Relaxed crystal structures

RbNiF4 (P4/mmm), relaxed in r2SCAN+U:
{"group": "P4/mmm", "cell": {"a": 3.824, "c": 6.001}, "sites": [["Rb", "1d", 0.5, 0.5, 0.5], ["Ni", "1a", 0, 0, 0], ["F", "2f", 0, 0.5, 0], ["F", "2g", 0, 0, 0.2948]]}

Rb2Ni2F7 (P4/mmm), relaxed in r2SCAN+U:
{"group": "P4/mmm", "cell": {"a": 3.951, "c": 10.135}, "sites": [["Rb", "1c", 0.5, 0.5, 0], ["Rb", "1d", 0.5, 0.5, 0.5], ["Ni", "2g", 0, 0, 0.2001], ["F", "1a", 0, 0, 0], ["F", "4i", 0, 0.5, 0.1963], ["F", "2g", 0, 0, 0.3815]]}

NaNiF4 (P21/c), relaxed in r2SCAN+U:
{"group": "P2_1/c", "cell": {"a": 5.651, "b": 4.813, "c": 5.489, "beta": 106.82}, "sites": [["Na", "2d", 0.5, 0.5, 0], ["Ni", "2a", 0, 0, 0], ["F", "4e", 0.11, 0.2792, 0.8327], ["F", "4e", 0.3068, 0.8645, 0.0988]]}

NaNiF4 (Cmc21), relaxed in r2SCAN+U:
{"group": "Cmc2_1", "cell": {"a": 3.902, "b": 14.317, "c": 5.113}, "sites": [["Na", "4a", 0, 0.6723, 0.572], ["Ni", "4a", 0, 0.0876, 0.0177], ["F", "4a", 0, 0.1554, 0.3056], ["F", "4a", 0, 0.1943, 0.826], ["F", "4a", 0, 0.974, 0.2004], ["F", "4a", 0, 0.5875, 0.0058]]}

CsNiF4 (Pmma), relaxed in r2SCAN+U:
{"group": "Pmma", "cell": {"a": 7.624, "b": 3.889, "c": 6.238}, "sites": [["Cs", "2f", 0.25, 0.5, 0.45], ["Ni", "2a", 0, 0, 0], ["F", "2e", 0.25, 0, 0.0596], ["F", "2b", 0, 0.5, 0], ["F", "4i", 0.9648, 0, 0.2804]]}

NaNi2F6 (Imm2), relaxed in r2SCAN+U:
{"group": "Imm2", "cell": {"a": 5.379, "b": 7.446, "c": 5.313}, "sites": [["Na", "2a", 0, 0, 0], ["Ni", "4d", 0, 0.2503, 0.4827], ["F", "2a", 0, 0, 0.5781], ["F", "2b", 0, 0.5, 0.393], ["F", "8e", 0.2463, 0.2015, 0.2286]]}

Rb2NiF4 (I4/mmm), relaxed in r2SCAN+U:
{"group": "I4/mmm", "cell": {"a": 4.089, "c": 13.7}, "sites": [["Rb", "4e", 0, 0, 0.3535], ["Ni", "2a", 0, 0, 0], ["F", "4c", 0, 0.5, 0], ["F", "4e", 0, 0, 0.1462]]}

NaNiF4 (Cmc21), relaxed in HSE06:
{"group": "Cmc2_1", "cell": {"a": 3.851, "b": 14.819, "c": 5.177}, "sites": [["Na", "4a", 0, 0.6785, 0.572], ["Ni", "4a", 0, 0.0864, 0.0235], ["F", "4a", 0, 0.1512, 0.304], ["F", "4a", 0, 0.1913, 0.8301], ["F", "4a", 0, 0.9747, 0.2209], ["F", "4a", 0, 0.5858, 0.0173]]}
